Relaxed surfaces of BeMg15O16 (F-43m)

Miller indices refer to the conventional cell with roughly a = 10.5 Å. A slab's termination, or an adsorbate's site, needn't be the most stable one. Unless it was free, the lattice is the bulk crystal's, which may come from another functional.

A (100) slab (2 Be, 30 Mg and 32 O atoms), relaxed in LDA with the first 24 atoms held:
64
Lattice="7.4215 0 0 0 7.4215 0 0 0 24.8155" pbc="T T F"
Mg 3.711 3.711 10.796
Mg 3.711 0 10.902
Mg 1.812 1.899 10.902
Mg 5.61 1.899 10.902
Mg 0 3.711 10.902
Mg 1.812 5.522 10.902
Mg 5.61 5.522 10.902
Mg 0 0 11.009
O 3.711 1.542 11.993
O 0 2.164 11.996
O 0 5.257 11.996
O 3.711 5.879 11.993
O 2.129 3.711 12.408
O 5.293 3.711 12.408
O 1.382 0 12.549
O 6.039 0 12.549
Be 0 0 13.526
Mg 1.78 1.78 13.526
Mg 5.641 1.78 13.526
Mg 0 3.711 13.465
Mg 3.711 3.711 13.526
Mg 1.78 5.641 13.526
Mg 5.641 5.641 13.526
Mg 3.711 0 13.588
O 2.61 3.711 6.771
O 5.537 3.711 6.779
O 2.514 0 6.943
Mg 2.472 1.844 6.903
Mg 2.472 5.578 6.903
Be 4.113 3.711 7.345
O 0.534 1.881 7.855
Mg 6.034 2.308 7.933
Mg 6.034 5.114 7.933
O 0.534 5.541 7.855
O 4.103 1.967 8.1
Mg 1.142 3.711 8.136
O 4.103 5.454 8.1
Mg 0.957 0 8.171
Mg 4.101 0 8.185
O 5.9 3.711 9.684
O 5.566 0 9.819
O 1.838 3.711 9.919
O 1.795 0 9.965
O 0.057 1.395 14.329
O 3.541 1.929 14.307
O 3.541 5.492 14.307
O 0.057 6.026 14.329
O 5.775 3.711 14.788
O 5.201 0 14.883
O 1.64 3.711 15.335
Mg 7.072 0 16.045
Mg 3.979 3.711 15.988
Mg 7.23 3.711 16.117
O 1.943 0 16.156
Mg 3.95 0 16.436
Mg 1.848 1.907 16.575
Mg 1.848 5.514 16.575
O 3.793 2.146 17.123
O 7.365 2.102 17.143
O 3.793 5.276 17.123
O 7.365 5.319 17.143
O 5.577 0 17.59
Mg 5.59 1.809 17.745
Mg 5.59 5.612 17.745

A (110) slab (3 Be, 45 Mg and 48 O atoms), relaxed in LDA with the first 40 atoms held:
96
Lattice="7.4215 0 0 0 10.4955 0 0 0 25.3649" pbc="T T F"
Mg 1.812 2.624 10.783
Mg 5.61 2.624 10.783
Mg 1.931 5.248 10.752
Mg 5.491 5.248 10.752
Mg 1.78 0 10.902
Mg 5.641 0 10.902
Mg 1.899 7.872 10.871
Mg 5.522 7.872 10.871
O 3.711 1.533 11.14
O 0 4.129 11.101
O 3.711 6.778 11.136
O 0 9.518 11.3
Be 0 0 12.682
O 1.382 0.977 12.682
O 6.039 0.977 12.682
Mg 0 2.518 12.682
Mg 3.711 2.624 12.682
O 2.168 3.715 12.682
O 5.253 3.715 12.682
Mg 0 5.248 12.682
Mg 3.711 5.309 12.682
O 1.582 6.366 12.682
O 5.84 6.366 12.682
Mg 3.711 7.872 12.682
Mg 0 7.978 12.682
O 2.164 8.965 12.682
O 5.257 8.965 12.682
Mg 3.711 10.434 12.682
O 0 9.518 14.065
O 3.711 1.533 14.225
O 3.711 6.778 14.229
O 0 4.129 14.264
Mg 1.78 0 14.463
Mg 5.641 0 14.463
Mg 1.899 7.872 14.494
Mg 5.522 7.872 14.494
Mg 1.812 2.624 14.581
Mg 5.61 2.624 14.581
Mg 1.931 5.248 14.613
Mg 5.491 5.248 14.613
O 0 1.494 7.34
O 3.711 5.377 7.27
O 3.711 0.158 7.434
Mg 1.887 0.867 7.451
Mg 5.535 0.867 7.451
Mg 1.967 6.097 7.547
Mg 5.455 6.097 7.547
O 0 6.867 7.494
Mg 0 3.206 8.628
Mg 3.711 3.86 8.61
Mg 3.711 9.021 8.622
Mg 0 8.465 8.702
O 2.227 2.208 8.87
O 5.194 2.208 8.87
O 1.461 4.702 8.855
O 5.961 4.702 8.855
O 1.472 9.905 8.9
O 5.949 9.905 8.9
O 2.413 7.366 9.013
O 5.009 7.366 9.013
Mg 0 0.593 9.057
Mg 0 5.838 9.127
Mg 3.711 1.064 9.27
Be 3.711 6.781 9.529
O 0 1.73 10.524
O 3.711 4.373 10.536
O 0 7.13 10.52
O 3.711 9.627 10.526
O 0 1.73 14.841
O 3.711 4.373 14.829
O 0 7.13 14.845
O 3.711 9.627 14.839
Be 3.711 6.781 15.836
Mg 3.711 1.064 16.095
Mg 0 5.838 16.238
Mg 0 0.593 16.308
O 2.413 7.366 16.352
O 5.009 7.366 16.352
O 2.227 2.208 16.495
O 5.194 2.208 16.495
O 1.461 4.702 16.51
O 5.961 4.702 16.51
O 1.472 9.905 16.465
O 5.949 9.905 16.465
Mg 0 3.206 16.737
Mg 0 8.465 16.663
Mg 3.711 9.021 16.743
Mg 3.711 3.86 16.755
Mg 1.967 6.097 17.818
Mg 5.455 6.097 17.818
O 3.711 0.158 17.931
Mg 1.887 0.867 17.914
Mg 5.535 0.867 17.914
O 0 6.867 17.871
O 0 1.494 18.025
O 3.711 5.377 18.095

A (100) slab (2 Be, 30 Mg and 32 O atoms), relaxed in LDA with the first 32 atoms held:
64
Lattice="7.4215 0 0 0 7.4215 0 0 0 25.8026" pbc="T T F"
O 0 1.382 10.655
O 0 6.039 10.655
O 3.711 2.129 10.796
O 3.711 5.293 10.796
O 2.164 0 11.208
O 5.257 0 11.208
O 1.542 3.711 11.211
O 5.879 3.711 11.211
Mg 0 0 12.195
Mg 3.711 0 12.301
Mg 1.899 1.812 12.301
Mg 5.522 1.812 12.301
Mg 0 3.711 12.301
Mg 1.899 5.61 12.301
Mg 5.522 5.61 12.301
Mg 3.711 3.711 12.408
O 3.711 1.546 13.395
O 0 2.168 13.392
O 0 5.253 13.392
O 3.711 5.875 13.395
O 1.582 0 13.807
O 5.84 0 13.807
O 2.328 3.711 13.948
O 5.093 3.711 13.948
Mg 0 0 14.925
Mg 3.711 0 14.864
Mg 1.931 1.931 14.925
Mg 5.491 1.931 14.925
Be 3.711 3.711 14.925
Mg 1.931 5.491 14.925
Mg 5.491 5.491 14.925
Mg 0 3.711 14.987
Mg 0 0 7.313
O 1.354 0 8.727
O 6.067 0 8.727
O 1.804 3.711 8.785
O 5.617 3.711 8.785
Mg 3.711 3.711 9.544
Mg 1.769 1.828 9.669
Mg 5.653 1.828 9.669
Mg 0 3.711 9.745
Mg 1.769 5.593 9.669
Mg 5.653 5.593 9.669
Be 0 0 9.758
Mg 3.711 0 9.941
O 3.711 2.341 15.724
O 3.711 5.08 15.724
O 0 1.873 15.752
O 0 5.549 15.752
O 2.159 0 16.428
O 5.262 0 16.428
O 1.704 3.711 17.181
O 5.718 3.711 17.181
Mg 3.711 3.711 17.436
Mg 3.711 0 17.614
Mg 1.693 1.734 17.664
Mg 5.728 1.734 17.664
Mg 1.693 5.687 17.664
Mg 5.728 5.687 17.664
O 3.711 1.789 18.249
Mg 0 3.711 18.203
O 3.711 5.633 18.249
O 0 1.823 18.552
O 0 5.598 18.552

A (331) slab (5 Be, 75 Mg and 80 O atoms), relaxed in LDA with the first 59 atoms held:
160
Lattice="7.4215 0 0 3.7107 16.1747 0 0 0 26.3836" pbc="T T F"
O 2.328 6.91 11.174
O 5.093 6.91 11.174
O 7.421 12.911 11.348
O 7.421 15.574 11.319
Mg 7.421 5.899 11.412
Be 3.711 5.959 11.398
Mg 5.61 14.036 11.356
Mg 9.233 14.036 11.356
O 1.546 4.469 11.749
O 5.875 4.469 11.749
Mg 7.421 3.405 12
Mg 3.711 3.509 11.976
O 3.711 10.341 11.991
O 3.711 13.057 11.953
Mg 5.641 11.51 12.073
Mg 9.202 11.51 12.073
O 2.129 1.94 12.345
O 5.293 1.94 12.345
O 7.421 7.805 12.548
Mg 3.711 0.851 12.602
Mg 7.421 0.911 12.588
Mg 5.522 8.949 12.644
Mg 9.32 8.949 12.644
O 7.421 10.65 12.685
O 3.711 5.325 12.968
O 5.253 15.534 12.954
O 9.59 15.534 12.954
Mg 1.931 6.367 13.131
Mg 5.491 6.367 13.131
O 3.711 7.945 13.154
Mg 7.421 14.369 13.228
Mg 3.711 14.472 13.204
O 6.039 12.87 13.582
O 8.804 12.87 13.582
O 7.421 5.359 13.727
O 7.421 2.696 13.756
Mg 1.812 3.821 13.763
Mg 5.61 3.821 13.763
Mg 3.711 11.858 13.82
Be 7.421 11.918 13.806
O 5.257 10.429 14.157
O 9.586 10.429 14.157
O 3.711 0.125 14.398
O 3.711 2.841 14.361
Mg 3.711 9.364 14.408
Mg 7.421 9.468 14.384
Mg 1.78 1.294 14.481
Mg 5.641 1.294 14.481
O 5.84 7.899 14.753
O 9.003 7.899 14.753
Mg 7.421 6.81 15.01
Mg 3.711 6.87 14.996
O 3.711 13.764 14.955
O 7.421 0.434 15.093
Mg 5.61 14.908 15.052
Mg 9.233 14.908 15.052
O 2.168 5.318 15.362
O 5.253 5.318 15.362
O 7.421 11.284 15.376
Mg 6.536 0.216 6.86
Mg 7.427 9.43 7.04
O 4.653 15.734 6.963
O 4.56 0.381 7.106
Mg 2.355 1.063 7.158
O 3.21 2.89 7.369
O 9.087 8.497 7.387
O 5.691 8.786 7.398
Mg 3.689 8.318 7.516
Mg 5.506 14.08 7.546
Mg 5.016 2.196 7.746
Mg 3.64 4.785 7.731
O 7.017 1.825 7.811
O 7.474 13.812 7.825
Mg 8.406 6.799 7.953
Mg 7.486 3.755 8.113
O 1.621 5.021 8.088
O 3.841 13.265 8.248
O 5.572 4.114 8.319
Mg 9.345 13.349 8.319
O 4.191 6.608 8.368
O 7.48 10.776 8.391
Mg 5.534 10.338 8.769
Mg 7.673 15.618 8.835
Mg 9.33 10.214 8.9
O 3.733 9.623 8.978
O 1.879 1.176 9.063
Mg 5.604 7.818 9.159
Mg 3.901 15.204 9.157
Be 7.798 1.647 9.343
Mg 2.927 2.698 9.331
Mg 7.021 12.909 9.442
O 7.243 6.591 9.533
O 4.554 1.642 9.638
O 5.713 14.712 9.57
O 9.423 14.958 9.561
Mg 5.32 5.51 9.675
O 9.273 12.046 9.843
O 7.607 3.096 9.959
Mg 1.934 5.232 10.023
O 5.599 11.776 10.093
Mg 3.746 12.076 10.08
Mg 5.66 3.086 10.223
O 3.692 4.415 10.179
O 6.142 9.221 10.368
Mg 7.406 10.726 10.547
O 7.408 0.567 10.568
Mg 7.736 8.169 10.699
O 8.996 9.536 10.713
Mg 3.536 8.731 10.797
Mg 1.992 0.39 10.856
Mg 5.455 0.394 10.86
Mg 5.759 12.074 15.46
Mg 3.743 4.207 15.706
Mg 8.775 12.615 15.74
O 6.911 13.771 15.948
O 5.653 2.716 15.99
O 3.76 8.448 16.18
O 2.192 0.902 16.392
Mg 4.022 1.702 16.616
O 5.256 0.192 16.68
Be 6.935 2.296 16.74
Mg 6.363 4.633 16.663
Mg 5.734 7.929 16.71
O 2.648 11.447 16.669
Mg 8.498 10.417 16.78
O 7.904 3.47 16.937
Mg 9.144 7.83 16.863
O 7.391 8.949 16.949
O 9.454 14.028 16.9
O 7.455 6.357 16.998
Mg 10.871 15.892 17.072
Mg 1.643 5.002 17.227
Mg 3.922 10.107 17.173
Mg 3.695 13.006 17.194
O 5.261 11.551 17.302
O 3.196 3.679 17.441
O 4.857 14.594 17.594
Mg 6.64 15.648 17.694
Mg 6.613 12.95 17.846
Mg 1.916 2.19 17.865
O 3.008 6.683 18.098
O 7.07 1.631 18.196
Mg 6.401 10.099 18.26
Be 3.584 8.119 18.4
O 2.528 9.317 18.39
O 7.808 11.413 18.425
O 5.075 8.664 18.457
O 3.527 1.212 18.581
O 5.757 4.813 18.689
Mg 3.83 5.003 18.678
Mg 5.358 0.692 18.776
Mg 7.165 3.458 18.947
Mg 7.22 6.095 18.9
Mg 9.026 14.015 18.893
Mg 9.623 11.163 18.988
O 7.142 14.318 19.038
O 1.126 4.764 19.248
O 3.183 12.763 19.23
Mg 4.267 14.385 19.443
O 10.156 15.478 19.419

A (311) slab (4 Be, 60 Mg and 64 O atoms), relaxed in LDA with the first 72 atoms held:
128
Lattice="7.4215 0 0 -3.7107 12.3071 0 0 0 30.1125" pbc="T T F"
O -1.382 7.13 11.718
O 1.382 7.13 11.718
Mg 3.711 11.234 11.714
Mg 1.78 5.103 11.843
Mg 5.641 5.103 11.843
Mg 0 11.188 11.811
O 3.711 8.762 11.873
O 0 9.323 12.14
O 1.542 2.703 12.406
O 5.879 2.703 12.406
Mg 1.899 0.52 12.583
Mg 5.522 0.52 12.583
Be 0 6.713 12.602
O 3.711 4.31 12.706
Mg 3.711 6.687 12.658
O 0 5.046 12.896
O -2.129 10.546 13.172
O 2.129 10.546 13.172
Mg 0 2.238 13.393
Mg -1.78 8.323 13.361
Mg 1.78 8.323 13.361
Mg 3.711 2.192 13.489
O 0 12.121 13.459
O 0 0.377 13.722
O 2.164 6.06 13.986
O 5.257 6.06 13.986
O 0 7.547 14.075
Mg 0 10.096 14.128
Mg 1.899 3.955 14.203
Mg 5.522 3.955 14.203
Mg 3.711 10.069 14.184
O 3.711 8.162 14.521
O 2.328 1.536 14.882
O 5.093 1.536 14.882
Mg 0 5.639 14.879
O 0 3.168 15.037
Mg 3.711 5.594 14.975
Mg -1.78 11.816 15.007
Mg 1.78 11.816 15.007
O 3.711 3.729 15.305
O -1.542 9.416 15.571
O 1.542 9.416 15.571
Mg -1.899 7.233 15.748
Mg 1.899 7.233 15.748
Mg 0 1.093 15.822
Be 3.711 1.119 15.766
O 3.711 11.023 15.87
O 0 11.759 16.061
O 1.582 4.952 16.337
O 5.84 4.952 16.337
Mg 1.931 2.729 16.525
Mg 5.491 2.729 16.525
O 3.711 6.527 16.623
Mg 0 8.951 16.557
Mg 3.711 8.905 16.654
O 0 7.09 16.886
O 1.546 0.466 17.151
O 5.875 0.466 17.151
O 3.711 1.952 17.24
Mg 0 4.475 17.349
Mg 3.711 4.502 17.293
Mg -1.899 10.668 17.367
Mg 1.899 10.668 17.367
O 0 2.567 17.686
Mg 3.711 0.045 18.043
O -2.328 8.249 18.047
O 2.328 8.249 18.047
Mg 0 0 18.14
Mg 1.931 6.222 18.172
Mg 5.491 6.222 18.172
O 0 9.881 18.202
O 3.711 10.442 18.469
Mg 0 0.332 6.95
O 1.382 0.352 8.334
O 6.039 0.352 8.334
Mg -2.056 10.675 8.87
Mg 2.056 10.675 8.87
Be 0 0.233 9.344
Mg 3.711 0.235 9.531
Mg 1.767 2.156 9.497
Mg 5.655 2.156 9.497
O -1.731 8.826 9.473
O 1.731 8.826 9.473
O 3.711 2.098 9.649
O 3.711 10.949 9.825
Mg 3.711 7.733 10.005
O 1.645 3.992 10.165
O 5.777 3.992 10.165
O 0 1.481 10.27
Mg 0 7.829 10.252
Mg 3.711 4.05 10.389
O 3.711 5.997 10.794
O -1.471 11.818 10.847
O 1.471 11.818 10.847
Mg 0 3.307 11.034
Mg -1.891 9.411 11.254
Mg 1.891 9.411 11.254
O 2.189 3.729 18.755
O 5.233 3.729 18.755
Be 3.711 7.706 18.922
Mg 0 7.857 18.854
Mg 1.409 1.96 18.988
Mg 6.012 1.96 18.988
O 0 5.881 18.982
O 3.711 6.156 19.07
Mg 3.711 2.954 19.702
O 3.711 0.943 19.774
O 0 0.976 19.795
Mg -2.277 9.485 19.764
Mg 2.277 9.485 19.764
O 3.711 8.362 20.433
Mg 1.698 4.541 20.644
Mg 5.723 4.541 20.644
O 0 8.6 20.674
O -1.926 11.078 20.7
O 1.926 11.078 20.7
Mg 0 11.49 20.852
Mg 3.711 11.775 20.885
O 3.711 4.208 21.1
Mg 3.711 6.226 21.086
O 0 4.018 21.381
O -1.82 6.316 21.527
O 1.82 6.316 21.527
O 0 9.528 21.833
Mg -1.312 7.969 22.287
Mg 1.312 7.969 22.287
Mg 0 5.664 22.378
O 0 7.274 23.428
